Relaxed structures from a DFT study of an O vacancy in amorphous In-Ga-Zn oxide (In:Ga:Zn = 1:3:6)

They can include metastable forms and reference structures, such as a clean host or a free molecule. Learned potentials proposed many of the starting structures, and made any amorphous part.

A periodic cell (Ga21In7O83Zn42, charge +2), relaxed in r2SCAN:
153
Lattice="12.3828 0 0 0 12.3828 0 0 0 12.3828" pbc="T T T"
Zn 10.212 2.024 0.086
O 4.334 3.217 0.243
Zn 0.242 3.915 0.231
O 10.679 3.852 0.213
O 0.155 1.906 0.371
O 2.796 5.379 0.359
O 11.62 9.863 0.62
Ga 5.113 1.683 0.745
O 0.799 7.616 0.741
Ga 7.63 9.939 0.8
Ga 1.034 9.445 0.878
Zn 11.201 11.717 0.906
O 2.41 0.03 1.142
Zn 4.563 6.012 1.064
O 9.851 6.498 1.053
Zn 10.45 8.352 1.05
O 6.897 2.006 1.161
Zn 7.275 3.893 1.185
O 9.872 0.639 1.318
Ga 5.209 8.832 1.35
Zn 7.976 0.387 1.474
Ga 1.148 1.194 1.755
O 6.942 8.239 1.889
Zn 2.276 4.422 2.006
Zn 10.605 4.621 2.036
O 0.26 5.028 1.986
O 6.121 5.304 2.016
O 4.025 7.632 1.987
Zn 8.117 6.417 2.052
O 7.725 11.022 2.272
Ga 0.373 6.861 2.372
O 12.273 0.063 2.519
O 4.646 1.241 2.499
O 8.692 4.419 2.497
O 1.694 9.735 2.523
O 4.664 10.184 2.615
Zn 3.699 11.866 2.577
O 1.79 2.631 2.758
O 11.312 7.912 2.955
Zn 10.557 0.879 3.213
O 10.87 2.907 3.337
Zn 3.187 8.716 3.341
Zn 6.42 1.609 3.422
O 3.504 4.65 3.543
Zn 6.306 10.752 3.542
Zn 0.992 11.231 3.526
O 8.387 1.474 3.608
Ga 5.389 4.884 3.635
Zn 3.646 2.46 3.692
Ga 9.064 3.167 3.812
O 1.539 7.103 3.766
Zn 6.667 7.841 3.825
O 8.475 7.065 3.941
Zn 0.259 3.132 4.052
O 2.581 12.109 4.155
O 5.682 3.214 4.305
Ga 10.217 7.559 4.371
O 6.366 12.381 4.591
O 10.122 12.032 4.657
Zn 2.217 5.566 4.76
O 6.026 6.164 4.83
Zn 0.965 8.622 4.82
O 6.507 9.367 4.953
Zn 8.261 12.322 5.034
O 0.377 10.428 5.201
O 3.082 8.93 5.307
O 0.619 1.681 5.398
O 8.501 3.763 5.393
O 0.713 4.524 5.408
O 10.404 6.083 5.426
O 10.077 9.037 5.543
Ga 10.954 10.7 5.484
Ga 2.181 0.765 5.572
O 3.784 1.722 5.601
In 8.228 5.796 5.747
Zn 4.829 9.52 5.939
Zn 5.238 0.353 6.077
Zn 8.149 9.306 6.082
Zn 5.142 3.056 6.173
Zn 4.896 6.301 6.355
O 2.963 6.115 6.499
O 0.424 7.916 6.622
Zn 0.441 2.979 6.735
In 12.015 5.836 6.745
O 8.298 11.182 6.746
Zn 8.107 2.803 6.992
O 7.813 7.564 6.986
O 6.371 1.788 7.127
O 5.162 11.079 7.099
In 2.5 8.034 7.205
O 2.009 0.078 7.333
O 4.702 4.496 7.342
Zn 0.866 10.866 7.262
O 4.839 8.022 7.368
O 11.273 10.777 7.365
Zn 11.153 8.729 7.531
O 7.803 4.789 7.652
O 11.48 3.893 7.779
O 9.387 1.589 7.894
Zn 9.733 11.993 7.902
Ga 2.917 4.811 8.017
O 1.988 3.099 8.12
O 10.724 6.868 8.147
Zn 6.902 10.993 8.103
Ga 6.495 7.9 8.243
O 2.24 9.815 8.293
O 1.255 5.707 8.37
Zn 3.751 11.267 8.384
Ga 2.442 1.396 8.633
Zn 9.093 5.88 8.634
Zn 6.136 4.594 8.681
O 4.168 0.894 8.774
Ga 5.875 1.491 8.922
Ga 10.309 2.79 8.9
O 7.143 9.34 9.175
O 5.985 6.483 9.354
In 0.398 4.224 9.546
O 9.33 11.193 9.644
O 6.694 12.322 9.629
O 6.298 3.022 9.784
O 9.56 4.257 9.779
Zn 11.694 7.189 9.789
O 11.196 9.008 9.786
O 11.81 2.344 9.857
O 3.724 4.873 9.87
O 1.797 0.709 10.234
In 9.028 9.158 10.222
Zn 2.742 9.323 10.202
O 8.799 6.987 10.338
O 4.149 10.734 10.289
Ga 4.374 6.576 10.36
O 2.767 7.45 10.358
Ga 8.428 0.056 10.596
Zn 7.954 3.294 10.675
O 9.074 1.721 10.886
Zn 11.953 10.319 10.924
Ga 0.206 1.202 11.023
O 12.132 5.803 10.963
O 1.512 3.549 11.174
Zn 7.08 6.482 11.192
Ga 5.808 11.303 11.209
O 11.619 12.103 11.379
Ga 3.243 4.008 11.47
In 9.871 5.487 11.579
O 1.616 10.144 11.605
In 2.888 11.94 11.591
Zn 1.57 6.59 11.713
O 7.805 4.797 11.92
O 5.338 6.846 11.881
O 4.821 0.292 11.984
O 7.558 11.668 12.018
O 9.015 9.163 12.311
O 5.914 9.762 12.315

A periodic cell (Ga21In7O83Zn42, charge +2), relaxed in HSE06:
153
Lattice="12.3828 0 0 0 12.3828 0 0 0 12.3828" pbc="T T T"
Zn 10.213 2.013 0.07
O 4.384 3.205 0.175
O 10.676 3.843 0.211
Zn 0.234 3.917 0.22
O 0.17 1.91 0.36
O 2.809 5.361 0.371
O 11.615 9.866 0.618
O 0.8 7.619 0.743
Ga 5.105 1.677 0.75
Ga 7.619 9.92 0.798
Ga 1.024 9.444 0.874
Zn 11.219 11.733 0.905
O 9.842 6.493 1.038
Zn 10.437 8.352 1.046
O 2.392 0.029 1.135
Zn 4.575 6.03 1.061
O 6.881 1.99 1.207
Zn 7.263 3.885 1.184
O 9.87 0.641 1.318
Zn 7.981 0.366 1.436
Ga 5.208 8.852 1.368
Ga 1.146 1.203 1.753
O 6.934 8.247 1.896
Zn 2.261 4.442 2.032
Zn 10.608 4.593 2.033
O 0.262 5.038 1.976
O 6.117 5.297 2.025
O 4.023 7.648 1.974
Zn 8.132 6.393 2.067
O 7.722 11.012 2.253
Ga 0.364 6.866 2.369
O 12.271 0.08 2.517
O 4.623 1.25 2.496
O 8.691 4.404 2.494
O 1.672 9.738 2.519
O 4.657 10.199 2.615
Zn 3.682 11.88 2.58
O 1.783 2.636 2.758
O 11.295 7.894 2.95
Zn 10.537 0.881 3.213
O 10.868 2.92 3.35
Zn 3.173 8.73 3.323
Zn 6.424 1.614 3.413
Zn 6.312 10.752 3.531
Zn 0.981 11.238 3.524
O 8.4 1.486 3.64
O 3.501 4.66 3.556
Ga 5.385 4.884 3.641
Zn 3.645 2.466 3.696
Ga 9.065 3.175 3.825
O 1.527 7.105 3.76
Zn 6.674 7.831 3.83
O 8.478 7.051 3.948
Zn 0.258 3.122 4.07
O 2.566 12.112 4.161
O 5.671 3.214 4.303
Ga 10.214 7.557 4.375
O 6.37 0 4.575
O 10.125 12.021 4.657
Zn 2.214 5.584 4.773
O 6.02 6.16 4.83
Zn 0.968 8.624 4.821
O 6.511 9.369 4.94
Zn 8.265 12.331 5.038
O 0.37 10.426 5.198
O 3.091 8.927 5.297
O 0.63 1.693 5.418
O 8.503 3.782 5.399
O 0.709 4.538 5.414
O 10.407 6.1 5.446
O 10.079 9.037 5.535
Ga 10.953 10.697 5.486
Ga 2.18 0.767 5.577
O 3.783 1.712 5.599
In 8.239 5.803 5.758
Zn 4.842 9.517 5.939
Zn 5.25 0.347 6.067
Zn 8.15 9.309 6.071
Zn 5.133 3.045 6.173
Zn 4.895 6.302 6.357
O 2.963 6.128 6.515
O 0.437 7.91 6.623
Zn 0.48 3.005 6.748
O 8.297 11.183 6.748
In 12.02 5.839 6.753
Zn 8.11 2.812 6.997
O 7.806 7.565 6.971
O 6.372 1.787 7.122
O 5.165 11.079 7.099
In 2.512 8.048 7.18
O 2.007 0.082 7.337
O 4.693 4.496 7.333
Zn 0.871 10.868 7.253
O 4.849 8.025 7.363
O 11.277 10.771 7.362
Zn 11.161 8.722 7.522
O 7.812 4.802 7.652
O 11.496 3.902 7.788
O 9.402 1.602 7.897
Zn 9.735 11.99 7.905
Ga 2.92 4.812 8.026
O 2.006 3.093 8.125
O 10.734 6.867 8.145
Zn 6.906 10.989 8.111
Ga 6.501 7.894 8.236
O 2.248 9.803 8.284
O 1.257 5.686 8.367
Zn 3.761 11.266 8.389
Ga 2.448 1.392 8.636
Zn 9.107 5.873 8.646
Zn 6.132 4.597 8.663
O 4.169 0.893 8.773
Ga 5.874 1.487 8.912
Ga 10.332 2.803 8.885
O 7.161 9.325 9.163
O 5.983 6.485 9.345
In 0.402 4.235 9.556
O 9.311 11.191 9.642
O 6.68 12.32 9.631
O 6.312 3.019 9.75
O 9.566 4.247 9.782
Zn 11.665 7.192 9.802
O 11.173 9.011 9.799
O 11.813 2.359 9.867
O 3.722 4.88 9.868
O 1.808 0.716 10.241
In 9.022 9.156 10.225
Zn 2.735 9.322 10.201
O 8.816 6.978 10.345
O 4.139 10.74 10.299
Ga 4.379 6.574 10.358
O 2.781 7.452 10.378
Ga 8.408 0.048 10.59
Zn 7.957 3.285 10.657
O 9.048 1.703 10.904
Zn 11.941 10.322 10.936
Ga 0.215 1.207 11.017
O 12.127 5.804 10.961
O 1.519 3.568 11.171
Zn 7.087 6.458 11.181
Ga 5.792 11.302 11.223
O 11.627 12.114 11.375
Ga 3.25 4.009 11.467
In 9.863 5.468 11.587
O 1.614 10.145 11.607
In 2.878 11.937 11.595
Zn 1.587 6.583 11.729
O 7.81 4.776 11.917
O 5.35 6.825 11.868
O 4.805 0.272 12.011
O 7.543 11.658 12.008
O 9.003 9.163 12.303
O 5.905 9.757 12.317

A periodic cell (Ga21In7O83Zn42, charge +2), relaxed in r2SCAN:
153
Lattice="12.3828 0 0 0 12.3828 0 0 0 12.3828" pbc="T T T"
Zn 10.208 2.044 0.088
O 10.688 3.862 0.231
Zn 0.269 3.908 0.334
O 0.189 1.904 0.407
O 3.972 3.093 0.428
O 2.831 5.41 0.355
O 11.615 9.856 0.656
Ga 5.072 1.682 0.782
O 0.744 7.584 0.764
Ga 7.637 10.01 0.796
Ga 1.031 9.412 0.901
Zn 11.193 11.718 0.917
Zn 10.471 8.355 0.968
O 6.859 2.059 1.06
Zn 4.572 6.108 1.09
O 9.874 6.553 1.094
Zn 7.291 3.92 1.209
O 2.424 12.365 1.171
O 9.871 0.656 1.314
Ga 5.212 8.905 1.392
Zn 7.965 0.463 1.517
Ga 1.165 1.152 1.782
Zn 2.638 4.121 1.842
O 3.968 7.721 1.923
O 6.929 8.25 1.917
O 6.09 5.296 2.027
Zn 10.599 4.62 2.066
O 0.204 4.959 2.056
Zn 8.114 6.461 2.05
O 7.734 11.066 2.285
Ga 0.445 6.757 2.388
O 12.27 0.033 2.528
O 4.68 1.223 2.548
O 8.694 4.442 2.518
O 1.666 9.707 2.552
Zn 3.705 11.85 2.617
O 4.703 10.22 2.665
O 1.817 2.584 2.78
Zn 10.578 0.88 3.215
O 11.497 7.882 3.185
O 10.855 2.881 3.37
Zn 3.137 8.653 3.388
O 8.353 1.476 3.55
Zn 6.402 1.595 3.502
O 3.541 4.587 3.546
Zn 6.344 10.769 3.577
Zn 1.003 11.216 3.553
Ga 5.409 4.86 3.666
O 1.654 7.079 3.74
Zn 3.651 2.402 3.772
Ga 9.052 3.157 3.817
O 8.478 7.056 3.947
Zn 6.678 7.85 3.851
Zn 0.275 3.176 4.015
O 2.558 12.161 4.156
O 5.702 3.204 4.369
Ga 10.202 7.518 4.422
Zn 0.637 8.53 4.616
Zn 2.237 5.511 4.728
O 10.114 12.052 4.668
O 6.378 12.381 4.668
O 6.031 6.161 4.849
O 6.568 9.379 4.975
Zn 8.267 12.311 5.059
O 0.354 10.393 5.195
O 3.182 8.998 5.287
O 0.613 1.702 5.391
O 8.466 3.732 5.398
O 0.705 4.53 5.409
O 10.357 6.04 5.477
Ga 10.941 10.713 5.494
Ga 2.159 0.775 5.603
O 10.078 9.033 5.56
O 3.784 1.71 5.662
In 8.197 5.768 5.766
Zn 4.894 9.534 5.958
Zn 8.169 9.295 6.13
Zn 5.242 0.36 6.153
Zn 5.136 3.061 6.226
Zn 4.883 6.314 6.372
O 2.946 6.117 6.482
O 0.378 7.892 6.521
Zn 0.411 2.98 6.738
In 12.006 5.821 6.756
O 8.316 11.177 6.778
Zn 8.11 2.796 7.019
O 7.833 7.541 7.015
In 2.458 8.085 7.034
O 5.178 11.079 7.147
O 6.366 1.805 7.187
Zn 0.861 10.847 7.248
O 1.987 0.075 7.354
O 4.686 4.515 7.367
O 4.857 8.024 7.37
O 11.27 10.776 7.37
Zn 11.142 8.718 7.497
O 7.797 4.768 7.68
O 11.461 3.886 7.799
O 9.39 1.585 7.91
Zn 9.745 11.997 7.929
Ga 2.889 4.828 8.013
O 1.972 3.105 8.13
Zn 6.916 11.002 8.133
O 10.729 6.88 8.154
Ga 6.496 7.896 8.25
O 2.226 9.788 8.271
O 1.236 5.71 8.382
Zn 3.735 11.256 8.395
Ga 2.43 1.404 8.647
Zn 9.096 5.885 8.643
Zn 6.124 4.59 8.708
O 4.157 0.896 8.773
Ga 10.289 2.779 8.945
Ga 5.855 1.506 8.975
O 7.157 9.336 9.179
O 5.991 6.482 9.366
In 0.36 4.239 9.564
O 9.326 11.216 9.671
O 6.684 12.331 9.657
O 9.558 4.268 9.802
Zn 11.702 7.218 9.786
O 11.199 9.032 9.796
O 11.804 2.342 9.881
O 6.259 3.037 9.859
O 3.742 4.862 9.882
In 9.035 9.171 10.216
Zn 2.725 9.3 10.178
O 1.804 0.731 10.262
O 4.127 10.733 10.303
Ga 4.381 6.58 10.376
O 8.825 6.999 10.354
O 2.771 7.438 10.409
Ga 8.422 0.078 10.619
Zn 7.945 3.322 10.709
O 9.082 1.747 10.871
Zn 11.974 10.33 10.928
O 12.107 5.835 10.968
Ga 0.214 1.22 11.054
O 1.47 3.606 11.199
Zn 7.104 6.508 11.193
Ga 5.792 11.337 11.224
O 11.646 12.105 11.406
Ga 3.213 4.033 11.456
In 9.9 5.505 11.601
O 1.605 10.11 11.618
In 2.869 11.921 11.606
Zn 1.557 6.588 11.731
O 5.368 6.842 11.881
O 4.793 0.336 11.965
O 7.833 4.832 11.951
O 7.545 11.718 12.046
O 8.996 9.195 12.304
O 5.914 9.805 12.335

A periodic cell (Ga21In7O83Zn42, charge +2), relaxed in HSE06:
153
Lattice="12.3828 0 0 0 12.3828 0 0 0 12.3828" pbc="T T T"
Zn 10.203 2.034 0.068
O 10.681 3.853 0.228
Zn 0.258 3.908 0.324
O 0.207 1.906 0.394
O 3.971 3.09 0.42
O 2.846 5.408 0.36
O 11.609 9.859 0.654
Ga 5.059 1.679 0.795
O 0.745 7.586 0.764
Ga 7.623 10.01 0.789
Zn 10.444 8.366 0.935
Ga 1.02 9.41 0.897
Zn 11.209 11.735 0.914
O 6.838 2.053 1.111
Zn 4.589 6.13 1.088
O 9.864 6.561 1.072
Zn 7.288 3.918 1.209
O 2.413 12.361 1.163
O 9.875 0.662 1.315
Ga 5.215 8.926 1.411
Zn 7.974 0.455 1.505
Ga 1.169 1.158 1.777
Zn 2.669 4.111 1.845
O 3.981 7.734 1.923
O 6.927 8.261 1.922
O 0.196 4.966 2.041
O 6.089 5.291 2.037
Zn 10.607 4.585 2.067
Zn 8.132 6.449 2.062
O 7.734 11.062 2.272
Ga 0.439 6.754 2.382
O 12.274 0.047 2.523
O 8.7 4.433 2.516
O 1.649 9.708 2.546
O 4.663 1.224 2.554
Zn 3.688 11.857 2.623
O 4.704 10.238 2.664
O 1.815 2.586 2.777
Zn 10.57 0.883 3.215
O 11.496 7.859 3.204
O 10.855 2.888 3.386
Zn 3.117 8.652 3.378
Zn 6.404 1.601 3.497
O 8.363 1.483 3.569
O 3.546 4.586 3.556
Zn 6.35 10.77 3.571
Zn 0.994 11.218 3.553
Ga 5.411 4.856 3.672
O 1.652 7.078 3.727
Zn 3.653 2.403 3.78
Ga 9.053 3.162 3.827
Zn 6.685 7.842 3.854
Zn 0.279 3.163 4.031
O 8.482 7.042 3.954
O 2.543 12.16 4.165
O 5.696 3.202 4.372
Ga 10.198 7.508 4.433
Zn 0.61 8.519 4.602
O 6.386 0 4.658
Zn 2.236 5.524 4.731
O 10.119 12.041 4.666
O 6.03 6.154 4.85
O 6.575 9.379 4.965
Zn 8.273 12.318 5.06
O 0.347 10.384 5.191
O 3.203 8.985 5.28
O 0.626 1.713 5.41
O 8.463 3.745 5.4
O 0.703 4.541 5.412
O 10.352 6.048 5.502
Ga 10.941 10.71 5.496
Ga 2.159 0.773 5.609
O 10.081 9.031 5.557
O 3.783 1.698 5.663
In 8.199 5.769 5.775
Zn 4.91 9.528 5.964
Zn 5.257 0.353 6.146
Zn 8.169 9.297 6.122
Zn 5.127 3.05 6.229
Zn 4.879 6.317 6.371
O 2.945 6.126 6.492
O 0.386 7.88 6.511
Zn 0.454 3.005 6.75
In 12.011 5.82 6.76
O 8.318 11.178 6.779
Zn 8.11 2.803 7.024
O 7.832 7.538 7.004
In 2.46 8.092 7.004
O 6.365 1.805 7.189
Zn 0.865 10.845 7.24
O 5.182 11.078 7.15
O 1.984 0.075 7.358
O 4.677 4.514 7.361
O 4.872 8.022 7.367
O 11.274 10.768 7.367
Zn 11.143 8.705 7.47
O 7.801 4.776 7.681
O 11.48 3.895 7.807
O 9.407 1.599 7.909
Zn 9.747 11.996 7.931
Ga 2.893 4.828 8.02
O 1.99 3.098 8.135
O 10.739 6.88 8.15
Zn 6.921 10.999 8.142
Ga 6.505 7.887 8.244
O 2.232 9.771 8.257
O 1.241 5.689 8.378
Zn 3.743 11.252 8.399
Ga 2.433 1.398 8.649
Zn 9.107 5.881 8.65
Zn 6.117 4.591 8.695
O 4.155 0.894 8.776
Ga 10.313 2.796 8.924
Ga 5.85 1.502 8.971
O 7.174 9.321 9.164
O 5.991 6.482 9.362
In 0.361 4.256 9.575
O 9.301 11.218 9.666
O 6.668 12.33 9.662
O 6.264 3.033 9.838
O 9.564 4.261 9.799
Zn 11.663 7.227 9.798
O 11.172 9.039 9.816
O 11.804 2.362 9.894
O 3.746 4.865 9.885
In 9.028 9.174 10.211
Zn 2.716 9.3 10.174
O 1.807 0.734 10.266
O 4.113 10.741 10.314
Ga 4.387 6.578 10.378
O 8.844 6.993 10.359
O 2.786 7.441 10.421
Ga 8.402 0.073 10.617
Zn 7.949 3.318 10.686
O 9.056 1.733 10.885
Zn 11.967 10.333 10.941
Ga 0.218 1.224 11.047
O 12.095 5.84 10.964
O 1.474 3.633 11.197
Zn 7.114 6.49 11.182
Ga 5.775 11.345 11.238
O 11.645 12.117 11.399
Ga 3.215 4.041 11.459
In 9.895 5.489 11.607
O 1.598 10.112 11.619
In 2.859 11.921 11.608
Zn 1.571 6.587 11.742
O 7.838 4.815 11.946
O 5.381 6.827 11.869
O 4.776 0.335 11.978
O 7.527 11.719 12.043
O 8.977 9.21 12.285
O 5.901 9.81 12.339

A periodic cell (Ga21In7O83Zn42, charge +2), relaxed in r2SCAN:
153
Lattice="12.3828 0 0 0 12.3828 0 0 0 12.3828" pbc="T T T"
O 12.283 1.034 0.023
O 10.78 3.819 0.28
O 2.786 5.372 0.343
O 9.645 0.376 0.409
O 4.044 3.086 0.373
O 11.598 10.086 0.386
Zn 0.316 4.012 0.564
O 0.626 7.668 0.682
Ga 0.988 9.502 0.75
Ga 5.107 1.641 0.776
Ga 7.544 10.001 0.79
O 9.677 6.554 0.935
Zn 10.395 8.435 1.011
O 6.878 1.994 1.104
Zn 4.519 6.103 1.073
Zn 11.159 11.841 1.079
O 2.437 0.134 1.166
Zn 7.283 3.863 1.188
Ga 5.13 8.918 1.417
Ga 0.999 1.164 1.544
Zn 8.138 0.458 1.653
Zn 2.895 3.938 1.782
Zn 10.377 4.93 1.938
O 6.843 8.245 1.942
O 6.043 5.246 2.007
Zn 7.966 6.523 1.963
O 3.938 7.686 1.975
O 1.261 2.902 2.096
O 12.281 5.226 2.191
O 7.749 11.027 2.3
Ga 0.307 7.019 2.389
O 1.627 9.723 2.418
O 8.656 4.37 2.505
O 12.209 0.144 2.589
O 4.642 1.274 2.571
Zn 3.662 11.888 2.593
O 4.652 10.236 2.707
O 11.175 8.035 2.854
Zn 3.072 8.736 3.343
O 8.374 1.388 3.432
Zn 0.985 11.198 3.443
Zn 6.441 1.572 3.485
O 10.934 2.769 3.519
Zn 0.127 3.816 3.646
O 3.506 4.437 3.574
Zn 6.345 10.765 3.595
Ga 9.138 3.036 3.71
Ga 5.418 4.81 3.666
O 1.492 7.144 3.774
Zn 3.831 2.389 3.947
O 8.44 7.012 3.896
Zn 6.641 7.82 3.881
Zn 11.42 1.04 4.225
O 2.547 12.084 4.164
Ga 10.162 7.597 4.328
O 5.727 3.168 4.42
O 6.428 -0.001 4.694
Zn 2.23 5.584 4.69
O 5.984 6.128 4.826
Zn 0.931 8.633 4.918
O 10.188 12.139 4.935
O 6.513 9.356 4.982
O 0.234 10.365 4.975
Zn 8.315 12.315 5.11
O 8.543 3.67 5.288
O 0.731 4.502 5.345
O 10.442 6.08 5.324
O 3.042 8.904 5.314
O 0.575 1.501 5.399
O 10.015 9.018 5.549
Ga 10.957 10.654 5.59
Ga 2.138 0.584 5.672
O 3.739 1.633 5.733
In 8.271 5.705 5.676
Zn 4.801 9.458 5.911
Zn 5.274 0.306 6.201
Zn 8.124 9.259 6.158
Zn 5.183 2.97 6.308
Zn 4.849 6.262 6.354
O 2.906 6.098 6.476
Zn 0.4 2.928 6.603
In 12.001 5.779 6.731
O 0.397 7.855 6.659
Zn 8.219 2.723 6.901
O 8.309 11.107 6.862
O 7.784 7.464 6.967
O 6.496 1.754 7.131
O 5.141 10.975 7.087
In 2.461 8.038 7.238
O 4.66 4.475 7.339
O 4.808 7.974 7.359
O 11.249 10.679 7.448
O 2.008 0.03 7.473
O 7.819 4.689 7.574
Zn 11.12 8.66 7.552
O 9.501 1.493 7.757
O 11.5 3.805 7.756
O 1.967 3.072 8.037
Ga 2.85 4.773 7.974
O 10.69 6.772 8.096
Zn 6.839 10.951 8.134
Zn 9.71 11.903 8.068
Ga 6.465 7.815 8.22
Zn 0.679 11.047 8.151
Zn 3.704 11.21 8.336
O 1.208 5.648 8.391
O 2.226 9.751 8.408
O 4.337 0.872 8.508
Ga 2.647 1.458 8.566
Zn 6.158 4.521 8.618
Zn 9.063 5.814 8.583
Ga 6.026 1.411 8.941
Ga 10.271 2.679 8.896
O 7.122 9.261 9.154
O 5.939 6.385 9.313
In 0.336 4.179 9.593
O 6.758 12.24 9.629
O 9.589 4.225 9.734
Zn 11.647 7.14 9.747
O 11.017 8.896 9.746
O 6.26 2.996 9.792
O 11.745 2.316 9.947
O 3.638 4.755 9.866
O 0.118 11.738 9.887
O 9.557 11.165 9.973
In 8.914 9.038 10.243
O 4.184 10.775 10.221
O 2.204 1.126 10.341
Ga 4.339 6.45 10.348
O 8.742 6.886 10.306
Zn 2.856 9.274 10.266
O 2.77 7.385 10.371
Ga 0.385 0.986 10.622
O 9.125 1.743 10.594
Zn 7.939 3.255 10.639
Zn 11.427 10.486 10.786
Ga 8.692 0.016 11.039
O 12.089 5.806 10.956
Ga 5.796 11.307 11.133
Zn 7.065 6.354 11.157
O 1.327 3.554 11.357
Ga 3.1 3.949 11.444
In 9.901 5.413 11.523
In 2.922 11.965 11.598
Zn 1.531 6.598 11.737
O 1.941 10.126 11.731
O 5.342 6.7 11.841
O 7.843 4.707 11.914
O 4.835 0.306 11.974
O 7.42 11.589 12.031
Zn 10.439 2.048 12.115
O 8.939 9.172 12.332
O 5.812 9.747 12.333

A periodic cell (Ga21In7O83Zn42, charge +2), relaxed in HSE06:
153
Lattice="12.3828 0 0 0 12.3828 0 0 0 12.3828" pbc="T T T"
O 12.28 1.036 0.015
O 10.777 3.817 0.274
O 2.797 5.375 0.348
O 9.649 0.366 0.428
O 4.041 3.087 0.369
O 11.596 10.085 0.383
Zn 0.309 4.001 0.556
O 0.63 7.672 0.683
Ga 0.983 9.504 0.74
Ga 5.09 1.643 0.794
Ga 7.549 10.018 0.777
O 9.66 6.547 0.916
Zn 10.382 8.428 1.005
Zn 4.534 6.124 1.07
Zn 11.163 11.833 1.097
O 2.427 0.136 1.164
O 6.851 1.994 1.16
Zn 7.282 3.863 1.187
Ga 5.148 8.937 1.426
Ga 0.994 1.167 1.535
Zn 8.147 0.462 1.672
Zn 2.889 3.939 1.777
Zn 10.37 4.935 1.919
O 6.041 5.241 2.012
Zn 7.965 6.525 1.972
O 3.955 7.705 1.966
O 6.845 8.249 1.953
O 1.252 2.904 2.078
O 12.274 5.23 2.187
O 7.762 11.022 2.293
Ga 0.3 7.019 2.384
O 1.625 9.732 2.401
O 8.662 4.359 2.502
O 12.216 0.153 2.59
O 4.612 1.284 2.58
Zn 3.647 11.9 2.609
O 4.657 10.253 2.697
O 11.157 8.013 2.848
Zn 3.065 8.745 3.322
O 8.376 1.398 3.445
Zn 0.982 11.195 3.445
Zn 6.435 1.585 3.482
O 10.929 2.775 3.553
Zn 0.113 3.831 3.641
O 3.504 4.44 3.569
Zn 6.353 10.76 3.583
Ga 9.136 3.044 3.72
Ga 5.413 4.81 3.666
O 1.489 7.147 3.761
O 8.437 6.997 3.907
Zn 6.636 7.808 3.892
Zn 3.831 2.406 3.959
Zn 11.43 1.044 4.24
O 2.544 12.052 4.193
Ga 10.153 7.594 4.329
O 5.717 3.175 4.425
Zn 2.233 5.599 4.697
O 6.433 12.381 4.674
O 5.962 6.127 4.821
Zn 0.933 8.623 4.921
O 0.202 10.337 4.942
O 10.194 12.139 4.942
O 6.51 9.356 4.974
Zn 8.32 12.322 5.103
O 8.535 3.683 5.292
O 0.729 4.52 5.34
O 10.443 6.092 5.338
O 3.048 8.895 5.304
O 0.591 1.505 5.407
O 10.007 9.017 5.54
Ga 10.948 10.648 5.585
Ga 2.143 0.581 5.678
O 3.742 1.622 5.73
In 8.284 5.707 5.686
Zn 4.806 9.461 5.916
Zn 8.119 9.26 6.147
Zn 5.288 0.298 6.185
Zn 5.169 2.962 6.314
Zn 4.846 6.261 6.358
O 2.902 6.106 6.493
Zn 0.436 2.947 6.601
In 12.006 5.78 6.732
O 0.411 7.845 6.664
Zn 8.21 2.734 6.909
O 7.775 7.459 6.95
O 8.307 11.107 6.865
O 6.489 1.751 7.13
O 5.139 10.981 7.09
In 2.472 8.052 7.217
O 4.653 4.476 7.338
O 4.815 7.974 7.357
O 11.253 10.67 7.436
O 2.009 0.034 7.477
Zn 11.126 8.654 7.541
O 7.824 4.7 7.575
O 9.499 1.506 7.767
O 11.516 3.81 7.753
O 1.986 3.07 8.034
Ga 2.852 4.775 7.986
O 10.697 6.766 8.086
Zn 6.84 10.945 8.142
Zn 9.71 11.9 8.068
Ga 6.47 7.807 8.212
Zn 0.682 11.053 8.153
O 1.208 5.632 8.398
O 2.235 9.742 8.401
Zn 3.715 11.22 8.351
O 4.326 0.882 8.523
Ga 2.639 1.455 8.577
Zn 6.154 4.522 8.611
Zn 9.077 5.803 8.591
Ga 6.018 1.405 8.936
Ga 10.304 2.69 8.873
O 7.144 9.242 9.139
O 5.939 6.388 9.307
In 0.338 4.187 9.6
O 6.73 12.233 9.628
O 9.602 4.21 9.731
Zn 11.635 7.133 9.738
O 10.996 8.887 9.744
O 6.279 2.989 9.77
O 11.768 2.319 9.927
O 3.644 4.765 9.871
O 0.079 11.742 9.872
O 9.54 11.155 9.977
In 8.91 9.025 10.243
O 4.178 10.784 10.238
O 2.188 1.098 10.342
Ga 4.347 6.456 10.35
O 8.755 6.875 10.309
Zn 2.845 9.283 10.266
O 2.786 7.393 10.39
Ga 0.373 0.975 10.616
O 9.14 1.725 10.614
Zn 7.956 3.234 10.618
Zn 11.414 10.474 10.778
O 12.074 5.804 10.952
Ga 8.716 0.005 11.065
Zn 7.073 6.324 11.145
Ga 5.793 11.325 11.141
O 1.339 3.577 11.348
Ga 3.108 3.965 11.448
In 9.898 5.396 11.518
In 2.925 11.967 11.609
Zn 1.544 6.602 11.746
O 1.924 10.144 11.723
O 5.358 6.687 11.831
O 7.852 4.681 11.902
O 4.827 0.305 11.996
O 7.418 11.606 12.032
Zn 10.442 2.04 12.12
O 8.933 9.177 12.321
O 5.824 9.757 12.335
